Relaxed surfaces of ErZn2 (Imma)

Miller indices refer to the conventional cell with roughly a = 4.4 Å, b = 7.0 Å, c = 7.6 Å. A slab's termination, or an adsorbate's site, needn't be the most stable one. Unless it was free, the lattice is the bulk crystal's, which may come from another functional.

A (121) slab (10 Er and 20 Zn atoms), relaxed in r2SCAN with the first 8 atoms held:
30
Lattice="5.5575 0 0 -2.2576 8.0322 0 0 0 26.7806" pbc="T T F"
Zn 3.15 2.24 11.461
Zn 2.738 7.14 12.76
Zn 1.434 2.981 13.17
Er 4.158 4.372 13.324
Er 2.246 0.102 13.457
Zn 4.969 1.493 13.611
Zn 1.408 5.367 14.021
Zn 3.253 2.234 15.32
Zn 0.943 0.759 8.023
Zn 2.724 4.757 8.201
Er -0.133 6.094 8.23
Er 3.616 1.901 8.298
Zn 0.8 3.218 8.561
Zn 2.637 7.135 8.909
Zn -1.07 4.005 10.159
Zn 0.808 7.932 10.477
Er 0.306 1.251 10.818
Er 1.7 5.038 10.958
Zn -1.118 6.393 11.02
Zn -0.294 6.113 15.76
Er 2.446 7.469 15.823
Er 0.54 3.223 15.962
Zn 3.338 4.574 16.303
Zn 1.917 0.468 16.621
Zn 1.51 5.371 17.872
Zn 0.046 1.256 18.22
Er 2.788 2.573 18.483
Er -1.279 6.412 18.55
Zn 1.422 7.749 18.58
Zn -0.097 3.715 18.758

A (011) slab (6 Er and 12 Zn atoms), relaxed in r2SCAN:
18
Lattice="4.4005 0 0 2.2002 5.1034 0 0 0 28.4473" pbc="T T F"
Er 4.4 3.03 7.768
Zn 2.2 5.038 7.853
Zn 2.2 0.941 8.429
Zn 2.2 3.139 9.734
Er 4.4 1.073 10.621
Zn 4.4 4.091 10.58
Zn 2.2 0.342 12.729
Er 2.2 3.398 12.794
Zn 4.4 1.237 13.624
Zn 4.4 3.479 14.823
Er 2.2 1.318 15.653
Zn 2.2 4.374 15.719
Er 4.4 3.643 17.826
Zn 4.4 0.625 17.867
Zn 2.2 1.577 18.714
Zn 2.2 3.775 20.018
Zn 4.4 4.781 20.595
Er 4.4 1.686 20.679

A (112) slab (10 Er and 20 Zn atoms), relaxed in r2SCAN:
30
Lattice="5.5575 0 0 -2.5885 7.7974 0 0 0 27.371" pbc="T T F"
Zn 4.513 2.365 7.915
Er 0.695 7.41 8.12
Zn 0.634 4.225 8.268
Zn 0.509 0.419 8.678
Er 3.345 5.186 8.932
Zn 2.223 2.302 9.062
Zn 0.582 5.524 10.4
Er -0.47 2.654 10.668
Zn 2.273 7.319 10.772
Zn 2.299 3.612 11.314
Er 2.076 0.414 11.476
Zn -1.506 5.393 11.821
Zn 4.958 0.732 12.972
Zn 1.105 2.57 13.331
Er 1.349 5.742 13.265
Zn -1.436 6.615 14.04
Er 3.877 3.443 14.106
Zn 2.857 0.656 14.399
Zn 1.175 3.793 15.55
Er 0.182 0.974 15.895
Zn 2.928 5.573 16.057
Zn 2.953 1.866 16.599
Er 0.139 6.531 16.703
Zn -0.913 3.661 16.971
Zn 3.003 6.883 18.309
Er 1.882 3.999 18.439
Zn 1.748 0.969 18.693
Zn -0.965 4.96 19.103
Er 4.532 1.775 19.251
Zn 0.713 6.82 19.456

A (132) slab (12 Er and 24 Zn atoms), relaxed in r2SCAN with the first 12 atoms held:
36
Lattice="5.5575 0 0 1.5577 11.4487 0 0 0 25.3446" pbc="T T F"
Er 3.642 9.601 11.232
Zn 6.476 8.21 11.393
Zn 6.45 10.725 11.689
Zn 4.48 4.343 11.86
Zn 4.454 6.858 12.156
Er 1.731 5.468 12.316
Er 0.342 1.772 13.028
Zn 3.177 0.381 13.189
Zn 3.15 2.897 13.485
Zn 2.738 7.963 13.656
Zn 2.712 10.478 13.952
Er 5.546 9.088 14.112
Er 1.63 2.34 7.778
Zn 4.478 0.997 7.907
Zn 4.481 3.437 8.281
Zn 4.166 8.552 8.59
Zn 4.06 11.068 8.617
Er 6.837 9.708 8.778
Er 5.379 5.998 9.439
Zn 2.654 4.621 9.545
Zn 2.628 7.08 9.917
Zn 0.647 0.739 10.038
Zn 0.641 3.266 10.355
Er 3.4 1.831 10.614
Er 4.23 5.409 14.731
Zn 1.432 3.974 14.99
Zn 1.426 6.501 15.306
Zn 5.003 0.159 15.428
Zn 4.977 2.619 15.799
Er 2.251 1.242 15.905
Er 2.352 8.98 16.567
Zn 5.128 7.62 16.728
Zn 5.022 10.136 16.754
Zn 3.149 3.803 17.064
Zn 3.153 6.243 17.438
Er 6.001 4.899 17.566

A (103) slab (10 Er and 20 Zn atoms), relaxed in r2SCAN:
30
Lattice="6.9379 0 0 -3.469 7.5881 0 0 0 24.3001" pbc="T T F"
Er 5.203 2.048 7.698
Zn 0.436 4.323 7.846
Zn 3.033 4.323 7.846
Zn 0.446 6.887 7.838
Zn 3.023 6.887 7.838
Er 1.734 1.587 8.114
Er -1.734 5.803 9.675
Zn 3.84 0.618 10.024
Zn 6.567 0.618 10.024
Zn -0.369 3.16 10.005
Zn 3.838 3.16 10.005
Er 1.734 5.521 10.335
Er 1.734 2.034 11.803
Zn -3.114 6.968 12.122
Zn -0.355 6.968 12.122
Zn -0.355 4.448 12.179
Zn 3.824 4.448 12.179
Er 5.203 1.794 12.497
Er 1.734 5.895 13.965
Zn 0.369 0.668 14.295
Zn 3.1 0.668 14.295
Zn 0.371 3.21 14.276
Zn 3.098 3.21 14.276
Er -1.734 5.613 14.625
Er 5.203 2.241 16.186
Zn 0.446 4.529 16.462
Zn 3.023 4.529 16.462
Zn 0.436 7.093 16.454
Zn 3.033 7.093 16.454
Er 1.734 1.78 16.602

A (101) slab (8 Er and 16 Zn atoms), relaxed in r2SCAN with the first 8 atoms held:
24
Lattice="5.5575 0 0 -1.2268 5.4204 0 0 0 29.2865" pbc="T T F"
Zn 2.804 1.845 12.798
Zn -0.242 4.988 12.798
Zn 4.827 0.939 14.059
Zn 1.088 3.216 14.059
Er 3.896 3.547 15.227
Er 1.992 0.628 15.424
Zn 4.8 0.96 16.592
Zn 1.062 3.237 16.592
Er 1.764 0.811 7.851
Er 4.276 3.244 8.109
Zn 4.495 0.424 8.892
Zn 1.517 3.653 8.892
Zn 2.843 1.87 10.299
Zn -0.258 4.945 10.299
Er 0.085 2.152 11.446
Er 2.505 4.659 11.587
Zn 3.116 2.391 17.827
Zn -0.706 4.563 17.827
Er 2.075 5.002 18.921
Er 0.296 1.984 19.227
Zn 3.107 2.539 20.355
Zn -0.852 4.54 20.355
Zn 4.16 0.593 21.419
Zn 1.278 3.943 21.419

A (211) slab (12 Er and 24 Zn atoms), relaxed in r2SCAN:
36
Lattice="5.5575 0 0 -0.7114 10.1819 0 0 0 26.5644" pbc="T T F"
Zn 2.267 9.714 7.746
Er 2.266 6.61 7.833
Zn 3.439 3.745 8.134
Zn 4.457 1.437 8.439
Zn 5.032 5.767 8.667
Er 4.867 8.75 8.826
Er 1.741 1.505 9.705
Zn 1.502 4.535 9.692
Zn 2.07 8.747 10.056
Zn 3.353 6.585 10.514
Zn 4.516 0.573 10.821
Er 4.251 3.658 10.877
Er 0.564 6.508 11.702
Zn 0.309 9.54 11.695
Zn 1.517 3.579 12.04
Zn 2.789 1.403 12.503
Zn 3.294 5.655 12.858
Er 3.07 8.678 12.869
Er 0.034 1.382 13.695
Zn -0.19 4.405 13.706
Zn 0.314 8.658 14.062
Zn 1.587 6.481 14.524
Zn 2.795 0.52 14.869
Er 2.54 3.552 14.862
Er 4.411 6.402 15.688
Zn 4.146 9.487 15.743
Zn 5.309 3.475 16.05
Zn 1.034 1.313 16.508
Zn 1.602 5.525 16.872
Er 1.363 8.555 16.859
Er 3.794 1.31 17.738
Zn 3.629 4.293 17.897
Zn 4.204 8.623 18.125
Zn -0.335 6.315 18.43
Er 0.838 3.45 18.732
Zn 0.837 0.346 18.818

A (100) slab (10 Er and 20 Zn atoms), relaxed in r2SCAN:
30
Lattice="6.9379 0 0 0 7.4861 0 0 0 24.0809" pbc="T T F"
Zn 3.903 1.229 7.623
Zn 6.504 1.229 7.623
Zn 0.434 6.257 7.623
Zn 3.035 6.257 7.623
Er 1.734 3.43 7.727
Er 5.203 4.056 7.727
Er 1.734 0.293 9.865
Zn 3.837 2.512 9.853
Zn 6.57 2.512 9.853
Zn 0.368 4.975 9.853
Zn 3.101 4.975 9.853
Er 5.203 7.193 9.865
Zn 3.788 1.236 12.04
Zn 6.618 1.236 12.04
Er 1.734 3.433 12.04
Er 5.203 4.053 12.04
Zn 0.319 6.25 12.04
Zn 3.15 6.25 12.04
Er 1.734 0.293 14.216
Zn 3.837 2.512 14.228
Zn 6.57 2.512 14.228
Zn 0.368 4.975 14.228
Zn 3.101 4.975 14.228
Er 5.203 7.193 14.216
Er 1.734 3.43 16.354
Er 5.203 4.056 16.354
Zn 3.903 1.229 16.458
Zn 6.504 1.229 16.458
Zn 0.434 6.257 16.458
Zn 3.035 6.257 16.458

A (010) slab (10 Er and 20 Zn atoms), relaxed in r2SCAN with the first 12 atoms held:
30
Lattice="4.4005 0 0 0 7.4861 0 0 0 31.1678" pbc="T T F"
Zn 2.2 4.987 12.566
Zn 0 6.242 12.566
Zn 0 1.244 13.121
Zn 2.2 2.499 13.121
Er 0 3.937 14.578
Er 2.2 7.292 14.578
Zn 0 1.244 16.035
Zn 2.2 2.499 16.035
Zn 2.2 4.987 16.59
Zn 0 6.242 16.59
Er 2.2 0.194 18.047
Er 0 3.549 18.047
Er 0 3.923 7.716
Er 2.2 7.306 7.716
Zn 0 1.254 9.055
Zn 2.2 2.489 9.055
Zn 2.2 4.976 9.569
Zn 0 6.254 9.569
Er 2.2 0.178 11.11
Er 0 3.565 11.11
Zn 2.2 4.996 19.54
Zn 0 6.233 19.54
Zn 0 1.236 19.988
Zn 2.2 2.507 19.988
Er 0 3.876 21.494
Er 2.2 7.353 21.494
Zn 0 1.284 23.025
Zn 2.2 2.459 23.025
Zn 2.2 4.959 23.25
Zn 0 6.27 23.25

A (114) slab (14 Er and 28 Zn atoms), relaxed in r2SCAN:
42
Lattice="8.2158 0 0 -0.606 8.3214 0 0 0 26.4913" pbc="T T F"
Er 6.727 0.991 7.798
Zn 6.472 6.303 7.979
Zn 7.458 3.971 8.156
Zn 0.28 7.677 8.421
Zn 1.35 5.349 8.739
Er 1.543 2.302 8.896
Er 4.397 4.319 9.29
Zn 4.395 1.362 9.454
Zn 4.907 7.408 9.701
Zn 6.733 2.612 10.158
Zn 7.956 0.421 10.44
Er 7.256 5.7 10.717
Er 2.054 7.596 10.855
Zn 2.034 4.579 11.082
Zn 3.167 2.348 11.413
Zn 4.363 5.931 11.76
Zn 5.53 3.685 12.074
Er 5.546 0.676 12.286
Er 0.282 2.631 12.571
Zn -0.321 7.933 12.759
Zn 0.891 5.722 13.053
Zn 2.611 0.916 13.438
Zn 3.217 7.027 13.732
Er 3.22 4.007 13.92
Er 6.172 5.962 14.205
Zn 6.188 2.953 14.418
Zn 7.355 0.707 14.732
Zn 0.335 4.29 15.079
Zn 1.468 2.059 15.41
Er 0.842 7.363 15.636
Er 4.462 0.938 15.774
Zn 3.762 6.217 16.051
Zn 4.985 4.026 16.334
Zn 6.205 7.551 16.79
Zn 7.323 5.276 17.038
Er 7.321 2.319 17.202
Er 1.959 4.336 17.595
Zn 2.152 1.288 17.752
Zn 2.616 7.283 18.07
Zn 4.259 2.667 18.335
Zn 5.246 0.335 18.513
Er 4.99 5.647 18.693

A (123) slab (12 Er and 24 Zn atoms), relaxed in r2SCAN:
36
Lattice="5.5575 0 0 -0.8463 11.1748 0 0 0 26.0313" pbc="T T F"
Zn 3.967 2.214 7.999
Zn 0.148 4.027 7.998
Er 2.836 5.225 8.375
Er 1.92 10.744 8.776
Zn 0.01 0.554 9.135
Zn 1.759 2.431 9.12
Zn 0.099 6.006 9.483
Zn 1.865 7.749 9.545
Er 4.569 8.807 10.055
Er 4.593 3.218 10.593
Zn 1.82 4.267 10.971
Zn 3.564 6.144 10.987
Zn 4.363 0.138 11.364
Zn 1.83 9.444 11.411
Er 1.594 1.2 11.853
Er 0.805 6.771 12.328
Zn -0.26 9.715 12.813
Zn 3.574 7.837 12.854
Zn 4.456 1.842 13.218
Zn 0.621 3.72 13.177
Er 3.391 4.786 13.703
Er 2.601 10.357 14.178
Zn 2.366 2.113 14.621
Zn 0.679 0.244 14.667
Zn 0.631 5.412 15.044
Zn 2.376 7.289 15.06
Er -0.398 8.338 15.438
Er 5.184 2.75 15.976
Zn 2.33 3.808 16.487
Zn 4.097 5.551 16.549
Zn 2.437 9.126 16.911
Zn 4.185 11.003 16.897
Er 2.276 0.812 17.255
Er 1.36 6.332 17.656
Zn 4.047 7.53 18.033
Zn 0.228 9.343 18.032
